Relaxed point defects in ZnSiP2 (I-42d)

Each is one defect in a periodic cell, named by the atoms that it adds and removes. Nearby atoms may have rearranged, and its site needn't be the most stable one. Unless it was free, the lattice is the bulk crystal's, which may come from another functional.

Cr in place of one Si atom (CrP24Si11Zn12, charge +2, atomic moments summing to 1.8 μB), relaxed in r2SCAN:
48
Lattice="2.6886 -8.0658 -5.234 2.6886 8.0658 -5.234 8.0658 -2.6886 5.234" pbc="T T T"
Zn 5.386 -0.014 -10.448
Zn 5.359 -2.703 -7.851
Zn 5.386 2.686 -7.841
P 6.741 -1.219 -6.565
P 4 1.244 -6.553
P 4.036 -4.117 -6.534
Si 5.378 -5.382 -5.218
Zn 8.034 -2.711 -5.22
Cr 5.351 -0.027 -5.241
P 9.486 -1.345 -3.966
P 4.128 -6.732 -3.926
P 6.628 -4.038 -3.919
P 11.999 -4.013 -3.926
P 4.148 -1.38 -3.894
P 6.582 1.355 -3.94
P 4.118 4.052 -3.932
Si 5.421 -8.066 -2.63
Zn 8.079 -5.384 -2.629
Si 5.375 -2.735 -2.577
Si 10.723 -2.677 -2.619
Zn 2.665 -0.003 -2.617
Zn 8.059 -0.015 -2.635
Si 5.368 2.708 -2.595
P 9.413 -9.327 -1.313
P 6.754 -6.807 -1.313
P 4.036 -3.985 -1.278
P 9.401 -3.949 -1.314
P 1.35 -1.435 -1.307
P 6.734 -1.441 -1.327
P 4.02 1.434 -1.323
P 9.386 1.44 -1.34
P 6.721 3.968 -1.305
Si 8.079 -8.068 0.002
Zn 5.415 -5.4 0.013
Zn 10.72 -5.377 0
Si 2.705 -2.691 0.005
Si 8.063 -2.695 0.002
Zn 5.396 -0.001 -0.019
Zn 10.737 0.033 0.001
Si 8.062 2.69 0.007
P 9.328 -6.73 1.33
P 6.818 -4.04 1.313
P 3.976 -1.331 1.281
P 9.32 -1.333 1.293
P 6.816 1.333 1.289
Si 8.073 -5.377 2.626
Zn 5.389 -2.692 2.627
Si 8.073 -0.005 2.631

Cr in place of one Si atom (CrP24Si11Zn12, atomic moments summing to 1.9 μB), relaxed in r2SCAN:
48
Lattice="2.6886 -8.0658 -5.234 2.6886 8.0658 -5.234 8.0658 -2.6886 5.234" pbc="T T T"
Zn 5.38 -0.001 -10.452
Zn 5.36 -2.689 -7.864
P 6.748 -1.259 -6.587
P 3.991 1.263 -6.572
P 4.032 -4.122 -6.539
Cr 5.362 -0.014 -5.256
Si 5.376 -5.377 -5.237
Zn 2.687 -2.686 -5.22
Zn 8.04 -2.691 -5.231
Zn 2.683 2.7 -5.221
Zn 8.082 2.669 -5.21
P 4.139 -6.728 -3.925
P 6.626 -4.038 -3.92
P 11.987 -4.024 -3.931
P 4.133 -1.375 -3.889
P 9.475 -1.336 -3.949
P 6.605 1.356 -3.911
P 4.127 4.04 -3.925
Si 5.409 -8.08 -2.64
Zn 2.691 -5.384 -2.624
Zn 8.071 -5.379 -2.617
Si 5.373 -2.72 -2.591
Si 10.724 -2.675 -2.633
Zn 2.685 -0.003 -2.602
Zn 8.058 -0.002 -2.617
Si 5.376 2.706 -2.602
Si 10.762 2.68 -2.612
P 9.417 -9.324 -1.31
P 6.73 -6.813 -1.312
P 4.033 -3.974 -1.289
P 9.411 -3.946 -1.307
P 1.344 -1.443 -1.298
P 6.729 -1.448 -1.309
P 4.035 1.442 -1.306
P 9.401 1.437 -1.313
P 6.719 3.96 -1.303
Si 8.063 -8.074 -0.012
Si 2.696 -2.697 -0.004
Si 8.069 -2.695 -0.003
Zn 5.396 0.005 -0.013
Si 8.057 2.694 -0.004
P 9.314 -6.729 1.309
P 6.828 -4.04 1.316
P 3.967 -1.348 1.284
P 9.321 -1.35 1.313
P 6.821 1.343 1.307
Zn 5.384 -2.689 2.615
Si 8.071 -0.002 2.617

Cr in place of one Si atom (CrP24Si11Zn12, charge -2, atomic moments summing to 3.1 μB), relaxed in r2SCAN:
48
Lattice="2.6886 -8.0658 -5.234 2.6886 8.0658 -5.234 8.0658 -2.6886 5.234" pbc="T T T"
Zn 5.367 -0.001 -10.449
Zn 5.391 -2.697 -7.911
Si 8.072 -0.052 -7.888
P 6.704 -1.261 -6.664
P 4.042 -4.111 -6.555
P 4.015 1.253 -6.643
Si 5.385 -5.375 -5.252
Zn 7.976 -2.63 -5.259
Zn 2.745 2.642 -5.256
Zn 2.703 -2.681 -5.204
Cr 5.392 0.016 -5.222
Si 10.717 0.004 -5.246
Zn 8.07 2.66 -5.166
Si 5.384 5.339 -5.235
P 9.443 -1.327 -3.954
P 4.15 -6.724 -3.946
P 6.604 -4.023 -3.919
P 11.971 -4.018 -3.924
P 4.095 -1.424 -3.853
P 4.15 3.995 -3.926
P 6.686 1.406 -3.818
Zn 2.662 -5.387 -2.654
Zn 8.047 -5.369 -2.615
Si 5.309 -2.725 -2.585
Si 10.716 -2.64 -2.642
Zn 2.713 -0.038 -2.598
Zn 8.07 0.025 -2.577
Si 5.446 2.708 -2.59
Si 10.76 2.677 -2.604
Zn 8.06 5.376 -2.613
P 9.406 -9.311 -1.307
P 6.7 -6.82 -1.326
P 4.026 -4.018 -1.273
P 9.415 -3.942 -1.314
P 6.734 -1.475 -1.318
P 1.34 -1.446 -1.278
P 9.43 1.438 -1.263
P 4.053 1.455 -1.313
P 6.708 3.996 -1.25
Si 8.077 -2.698 0.003
Zn 5.413 -0.003 -0.034
Si 8.061 2.708 -0.001
P 9.286 -6.714 1.279
P 6.837 -4.028 1.329
P 3.98 -1.352 1.258
P 9.332 -1.351 1.317
P 6.82 1.346 1.31
Si 8.081 -0.001 2.616

Cr in place of one Si atom (CrP24Si11Zn12, charge -4, atomic moments summing to 3.3 μB), loosely relaxed in r2SCAN:
48
Lattice="2.6886 -8.0658 -5.234 2.6886 8.0658 -5.234 8.0658 -2.6886 5.234" pbc="T T T"
Zn 5.403 -2.69 -7.915
Si 8.081 -0.073 -7.893
Zn 5.341 2.666 -7.89
P 6.745 -1.277 -6.672
P 4.036 -4.114 -6.557
P 3.974 1.28 -6.641
Si 5.372 -5.383 -5.254
Zn 7.993 -2.627 -5.286
Si 10.716 0.016 -5.252
Zn 2.745 2.644 -5.26
Zn 2.709 -2.67 -5.21
Zn 13.418 -2.695 -5.207
Cr 5.364 -0.009 -5.238
Zn 8.055 2.625 -5.153
Si 5.411 5.328 -5.246
P 9.42 -1.304 -3.966
P 4.149 -6.73 -3.93
P 6.605 -4.021 -3.934
P 11.954 -4.009 -3.898
P 4.166 3.995 -3.93
P 4.079 -1.418 -3.836
P 6.67 1.359 -3.818
Zn 8.046 -5.354 -2.621
Si 5.291 -2.735 -2.602
Si 10.706 -2.597 -2.645
Zn 2.716 -0.038 -2.588
Zn 8.068 0.044 -2.563
Si 5.47 2.703 -2.611
P 9.408 -9.308 -1.29
P 6.702 -6.814 -1.329
P 4.039 -4.043 -1.264
P 9.418 -3.929 -1.311
P 6.723 -1.481 -1.315
P 1.337 -1.444 -1.251
P 4.063 1.465 -1.307
P 9.445 1.456 -1.252
P 6.72 3.987 -1.252
Si 8.068 -2.699 0.001
Zn 5.417 0.001 -0.042
Si 8.068 2.715 -0.002
P 9.288 -6.706 1.28
P 6.834 -4.03 1.334
P 4.002 -1.361 1.256
P 9.337 -1.359 1.324
P 6.818 1.357 1.319
Si 8.078 -5.378 2.628
Zn 5.381 -2.691 2.618
Si 8.073 -0.007 2.608

Cr in place of one Si atom (CrP24Si11Zn12, charge -3, atomic moments summing to 3.5 μB), loosely relaxed in r2SCAN:
48
Lattice="2.6886 -8.0658 -5.234 2.6886 8.0658 -5.234 8.0658 -2.6886 5.234" pbc="T T T"
Zn 5.36 -0.008 -10.432
Zn 5.412 -2.684 -7.903
Si 8.081 -0.079 -7.883
Zn 5.338 2.668 -7.869
P 6.757 -1.288 -6.663
P 4.05 -4.113 -6.556
P 3.96 1.293 -6.626
Zn 7.996 -2.642 -5.281
Cr 5.372 -0.003 -5.253
Zn 2.724 2.66 -5.256
Si 5.386 -5.384 -5.247
Zn 2.709 -2.675 -5.202
Si 10.706 0.005 -5.237
Zn 8.055 2.632 -5.153
Si 5.39 5.334 -5.238
P 9.415 -1.321 -3.964
P 4.153 -6.732 -3.932
P 6.609 -4.022 -3.929
P 11.957 -4.004 -3.894
P 4.092 -1.416 -3.853
P 4.156 3.991 -3.933
P 6.668 1.364 -3.825
Zn 8.047 -5.365 -2.616
Si 5.301 -2.725 -2.6
Si 10.704 -2.597 -2.63
Zn 2.719 -0.042 -2.603
Zn 8.072 0.05 -2.57
Si 5.463 2.699 -2.61
Si 10.762 2.684 -2.604
Zn 8.064 5.373 -2.616
P 9.404 -9.308 -1.298
P 6.705 -6.824 -1.331
P 4.032 -4.025 -1.268
P 9.418 -3.937 -1.316
P 6.735 -1.477 -1.322
P 1.339 -1.444 -1.271
P 4.055 1.46 -1.32
P 9.434 1.463 -1.255
P 6.72 3.982 -1.256
Si 8.075 -2.697 -0.001
Zn 5.416 0.002 -0.043
Si 8.069 2.721 0.003
P 3.996 -1.355 1.243
P 9.286 -6.711 1.276
P 6.838 -4.031 1.322
P 9.33 -1.349 1.32
P 6.826 1.349 1.31
Si 8.081 -0.003 2.62

Cr in place of one Si atom (CrP24Si11Zn12, charge -1, atomic moments summing to 2.5 μB), relaxed in r2SCAN:
48
Lattice="2.6886 -8.0658 -5.234 2.6886 8.0658 -5.234 8.0658 -2.6886 5.234" pbc="T T T"
Zn 5.373 -0.005 -10.458
Zn 5.368 -2.71 -7.903
Si 8.059 -0.048 -7.87
Zn 5.353 2.666 -7.857
P 4.033 -4.123 -6.551
P 6.677 -1.281 -6.633
P 3.984 1.209 -6.605
Si 5.376 -5.381 -5.247
Zn 2.697 -2.691 -5.211
Zn 7.985 -2.641 -5.245
Si 10.729 -0.008 -5.248
Cr 5.439 0.083 -5.211
Zn 2.724 2.651 -5.244
Zn 8.079 2.677 -5.195
Si 5.381 5.352 -5.239
P 9.454 -1.334 -3.952
P 4.136 -6.728 -3.934
P 6.612 -4.035 -3.921
P 11.979 -4.029 -3.934
P 4.145 -1.38 -3.933
P 4.137 4.008 -3.935
P 6.69 1.428 -3.789
Si 10.705 -2.68 -2.653
Zn 8.046 -5.387 -2.621
Si 5.35 -2.704 -2.608
Zn 2.728 -0.025 -2.63
Zn 8.092 0.012 -2.575
Si 5.416 2.737 -2.576
Si 10.768 2.68 -2.603
Zn 8.062 5.37 -2.615
P 9.407 -9.321 -1.312
P 6.701 -6.826 -1.319
P 4.031 -3.978 -1.298
P 9.401 -3.959 -1.314
P 6.733 -1.456 -1.308
P 1.358 -1.437 -1.3
P 9.432 1.443 -1.269
P 4.046 1.451 -1.315
P 6.708 4.002 -1.252
Si 8.074 -2.699 0
Zn 5.392 0 -0.018
Si 8.055 2.703 -0.004
P 9.299 -6.731 1.298
P 6.838 -4.035 1.325
P 3.959 -1.354 1.279
P 9.327 -1.352 1.314
P 6.82 1.34 1.306
Si 8.074 -0.007 2.615

Cr in place of one Si atom (CrP24Si11Zn12, charge +1, atomic moments summing to 1.2 μB), relaxed in r2SCAN:
48
Lattice="2.6886 -8.0658 -5.234 2.6886 8.0658 -5.234 8.0658 -2.6886 5.234" pbc="T T T"
Zn 5.387 -0.003 -10.452
Zn 5.347 -2.704 -7.857
P 6.743 -1.216 -6.571
P 3.995 1.239 -6.559
P 4.028 -4.124 -6.53
Cr 5.352 -0.028 -5.25
Si 5.372 -5.384 -5.233
Zn 8.035 -2.71 -5.22
Zn 8.104 2.66 -5.22
P 9.482 -1.332 -3.967
P 4.128 -6.726 -3.92
P 6.62 -4.041 -3.92
P 11.997 -4.019 -3.924
P 4.154 -1.365 -3.891
P 6.574 1.349 -3.934
P 4.126 4.05 -3.923
Si 5.422 -8.066 -2.65
Zn 2.701 -5.377 -2.608
Zn 8.08 -5.386 -2.634
Si 5.377 -2.732 -2.58
Si 10.721 -2.678 -2.638
Zn 2.662 0.005 -2.604
Zn 8.069 -0.012 -2.626
Si 5.366 2.708 -2.594
P 9.427 -9.329 -1.307
P 6.742 -6.809 -1.313
P 4.036 -3.976 -1.271
P 9.402 -3.944 -1.314
P 1.348 -1.444 -1.299
P 6.728 -1.44 -1.317
P 4.031 1.435 -1.309
P 9.396 1.443 -1.327
P 6.723 3.962 -1.299
Si 8.08 -8.072 -0.021
Zn 10.723 -5.375 -0.002
Si 2.702 -2.687 0.003
Si 8.066 -2.694 -0.007
Zn 5.391 -0.001 -0.014
Zn 10.745 0.025 0.01
Si 8.061 2.69 0.004
P 9.322 -6.734 1.327
P 6.82 -4.037 1.316
P 3.976 -1.348 1.293
P 9.318 -1.344 1.299
P 6.822 1.334 1.299
Si 8.075 -5.378 2.619
Zn 5.388 -2.686 2.625
Si 8.072 -0.006 2.618
